Relaxed structures: R-3m CdCl2(0001) on Cmcm DyCl3(021)

3 cells of CdCl2(0001) on 1 of DyCl3(021), with [1-210] along [100]; the film is strained by +3.4% and −1.7% in the plane and −0.7% along its normal. The learned potential PET-MAD placed the film on the substrate, for up to three pairs of terminations. DFT then relaxed up to 6 Å on each side of the interface, with the rest of the substrate held and the rest of the film rigid, and the same atoms of each slab alone.

The interface (12 Cd, 48 Cl and 8 Dy atoms), relaxed in r2SCAN+rVV10:
68
Lattice="3.7769 0 0 1.8885 10.3164 0 0 0 57.6" pbc="T T F"
Cl 1.887 9.673 7.293
Cl 3.778 2.232 8.823
Dy 1.887 0.299 8.94
Cl 3.776 7.738 9.449
Cl 1.888 10.03 10.856
Cl 3.778 5.176 11.198
Dy 1.887 7.187 11.414
Cl 1.888 2.533 12.144
Cl 3.776 8.212 12.955
Dy 3.777 3.573 13.677
Cl 1.889 5.583 13.846
Cl 3.777 0.73 14.285
Cl 1.888 3.036 15.621
Cl 1.889 8.5 16.06
Dy 1.888 0.193 16.229
Cl 3.777 5.885 16.994
Cl 3.777 1.254 17.751
Dy 1.889 6.946 18.517
Cl 3.777 8.956 18.686
Cl 1.888 4.104 19.124
Cl 3.777 6.409 20.461
Cl 1.889 1.557 20.9
Dy 3.777 3.567 21.069
Cl 1.886 9.252 21.779
Cl 1.888 4.613 22.608
Dy 3.774 10.28 23.323
Cl 3.775 1.976 23.535
Cl 3.773 7.429 23.858
Cl 1.884 9.72 25.271
Dy 1.883 6.849 25.768
Cl 3.772 4.922 25.935
Cl 3.771 7.838 27.369
Cl 3.764 3.099 30.115
Cl 1.874 6.505 30.132
Cl 3.764 9.994 30.123
Cd 1.876 1.947 31.541
Cd 1.875 8.825 31.522
Cd 3.762 5.369 31.552
Cl 3.764 7.673 32.941
Cl 3.764 0.789 32.957
Cl 1.873 4.219 32.968
Cl 1.873 2.027 35.893
Cl 3.762 5.466 35.893
Cl 1.873 8.905 35.893
Cd 3.761 0.874 37.317
Cd 1.872 4.313 37.317
Cd 3.761 7.752 37.317
Cl 3.761 3.16 38.74
Cl 1.873 6.598 38.74
Cl 3.761 10.037 38.74
Cl 3.762 0.881 41.647
Cl 1.873 4.319 41.647
Cl 3.762 7.758 41.647
Cd 3.761 3.167 43.071
Cd 1.872 6.605 43.071
Cd 3.761 10.044 43.071
Cl 1.872 2.013 44.495
Cl 3.761 5.452 44.495
Cl 1.873 8.891 44.495
Cl 3.757 3.247 47.444
Cl 1.868 6.686 47.444
Cl 3.757 10.125 47.444
Cd 1.867 2.097 48.864
Cd 3.755 5.536 48.864
Cd 1.867 8.975 48.864
Cl 3.754 0.948 50.291
Cl 1.866 4.387 50.291
Cl 3.754 7.825 50.291

The slab of Cmcm DyCl3(021) alone (24 Cl and 8 Dy atoms), relaxed in r2SCAN+rVV10:
32
Lattice="3.7769 0 0 1.8885 10.3164 0 0 0 33.6" pbc="T T F"
Cl 1.887 9.673 6.719
Cl 3.778 2.232 8.249
Dy 1.887 0.299 8.366
Cl 3.776 7.738 8.875
Cl 1.888 10.03 10.283
Cl 3.778 5.176 10.625
Dy 1.887 7.187 10.841
Cl 1.888 2.533 11.571
Cl 3.776 8.212 12.381
Dy 3.777 3.573 13.103
Cl 1.889 5.583 13.273
Cl 3.777 0.73 13.711
Cl 1.888 3.036 15.048
Cl 1.889 8.5 15.486
Dy 1.888 0.193 15.655
Cl 3.777 5.885 16.421
Cl 3.777 1.254 17.178
Dy 1.889 6.946 17.943
Cl 3.777 8.956 18.112
Cl 1.888 4.104 18.551
Cl 3.777 6.409 19.887
Cl 1.889 1.557 20.326
Dy 3.777 3.567 20.495
Cl 1.887 9.244 21.218
Cl 1.889 4.607 22.025
Dy 3.776 10.27 22.761
Cl 3.777 1.964 22.972
Cl 3.775 7.423 23.314
Cl 1.886 9.718 24.724
Dy 1.886 6.844 25.235
Cl 3.777 4.91 25.353
Cl 3.773 7.783 26.881

The strained slab of R-3m CdCl2(0001) alone (12 Cd and 24 Cl atoms), relaxed in r2SCAN+rVV10:
36
Lattice="3.7769 0 0 1.8885 10.3164 0 0 0 33.6" pbc="T T F"
Cl 3.758 3.087 6.702
Cl 1.87 6.526 6.702
Cl 3.758 9.965 6.702
Cd 1.871 1.94 8.129
Cd 3.759 5.379 8.129
Cd 1.871 8.818 8.129
Cl 3.759 0.789 9.549
Cl 1.87 4.228 9.549
Cl 3.759 7.667 9.549
Cl 1.872 2.024 12.5
Cl 3.761 5.463 12.5
Cl 1.873 8.902 12.5
Cd 3.76 0.872 13.924
Cd 1.872 4.31 13.924
Cd 3.76 7.749 13.924
Cl 3.76 3.157 15.347
Cl 1.872 6.596 15.347
Cl 3.76 10.035 15.347
Cl 3.761 0.878 18.255
Cl 1.872 4.317 18.255
Cl 3.761 7.756 18.255
Cd 3.76 3.164 19.679
Cd 1.872 6.603 19.679
Cd 3.76 10.042 19.679
Cl 1.872 2.011 21.102
Cl 3.76 5.45 21.102
Cl 1.872 8.888 21.102
Cl 3.756 3.245 24.051
Cl 1.867 6.683 24.051
Cl 3.756 10.122 24.051
Cd 1.866 2.095 25.472
Cd 3.755 5.533 25.472
Cd 1.866 8.972 25.472
Cl 3.754 0.945 26.898
Cl 1.865 4.384 26.898
Cl 3.754 7.823 26.898

The interface (12 Cd, 48 Cl and 8 Dy atoms), relaxed in r2SCAN+rVV10:
68
Lattice="3.7769 0 0 1.8885 10.3164 0 0 0 56" pbc="T T F"
Cl 3.775 8.03 6.576
Cl 3.777 5.16 8.036
Dy 1.886 7.153 8.305
Cl 1.889 2.513 9.012
Cl 3.777 8.308 9.811
Dy 3.777 3.561 10.528
Cl 1.89 5.592 10.707
Cl 3.776 0.729 11.152
Cl 1.888 3.036 12.492
Cl 1.889 8.5 12.931
Dy 1.888 0.193 13.1
Cl 3.777 5.885 13.865
Cl 3.777 1.254 14.622
Dy 1.889 6.946 15.387
Cl 3.777 8.956 15.556
Cl 1.888 4.104 15.995
Cl 3.777 6.409 17.331
Cl 1.889 1.557 17.77
Dy 3.777 3.567 17.939
Cl 1.889 9.258 18.704
Cl 1.888 4.628 19.461
Dy 1.888 0.003 20.227
Cl 3.777 2.013 20.396
Cl 3.769 7.474 20.863
Cl 1.883 9.758 22.181
Cl 3.76 4.931 22.615
Dy 1.876 6.952 22.817
Cl 1.869 2.228 23.329
Cl 3.765 7.96 24.364
Dy 3.752 3.28 24.913
Cl 1.87 5.25 25.303
Cl 1.852 2.229 26.523
Cl 1.725 0.002 29.246
Cl 3.637 3.499 29.247
Cl 1.731 6.896 29.231
Cd 1.74 2.309 30.632
Cd 3.622 5.76 30.674
Cd 1.725 9.178 30.658
Cl 3.621 1.164 32.057
Cl 1.736 4.589 32.077
Cl 3.614 8.03 32.085
Cl 1.708 2.376 35.01
Cl 3.596 5.815 35.01
Cl 1.708 9.253 35.01
Cd 3.595 1.223 36.434
Cd 1.707 4.662 36.434
Cd 3.595 8.101 36.434
Cl 1.707 0.07 37.858
Cl 3.596 3.508 37.858
Cl 1.707 6.947 37.858
Cl 3.596 1.23 40.765
Cl 1.708 4.668 40.765
Cl 3.596 8.107 40.765
Cd 1.707 0.077 42.189
Cd 3.595 3.515 42.189
Cd 1.707 6.954 42.189
Cl 1.707 2.362 43.612
Cl 3.596 5.801 43.612
Cl 1.707 9.24 43.612
Cl 1.703 0.157 46.562
Cl 3.591 3.596 46.562
Cl 1.703 7.035 46.562
Cd 1.702 2.446 47.982
Cd 3.59 5.885 47.982
Cd 5.479 9.324 47.982
Cl 3.589 1.297 49.408
Cl 1.701 4.735 49.408
Cl 3.589 8.174 49.408

The slab of Cmcm DyCl3(021) alone (24 Cl and 8 Dy atoms), relaxed in r2SCAN+rVV10:
32
Lattice="3.7769 0 0 1.8885 10.3164 0 0 0 33.6" pbc="T T F"
Cl 3.775 8.03 6.696
Cl 3.777 5.16 8.157
Dy 1.886 7.153 8.425
Cl 1.889 2.513 9.132
Cl 3.777 8.308 9.931
Dy 3.777 3.561 10.649
Cl 1.89 5.592 10.827
Cl 3.776 0.729 11.272
Cl 1.888 3.036 12.612
Cl 1.889 8.5 13.051
Dy 1.888 0.193 13.22
Cl 3.777 5.885 13.985
Cl 3.777 1.254 14.742
Dy 1.889 6.946 15.507
Cl 3.777 8.956 15.676
Cl 1.888 4.104 16.115
Cl 3.777 6.409 17.452
Cl 1.889 1.557 17.89
Dy 3.777 3.567 18.059
Cl 1.889 9.258 18.825
Cl 1.888 4.628 19.581
Dy 1.888 0.003 20.347
Cl 3.777 2.013 20.516
Cl 3.778 7.462 20.968
Cl 1.889 9.769 22.288
Cl 3.778 4.912 22.751
Dy 1.889 6.947 22.922
Cl 1.888 2.208 23.652
Cl 3.778 8.002 24.436
Dy 3.777 3.381 25.15
Cl 1.889 5.375 25.399
Cl 1.888 2.522 26.878
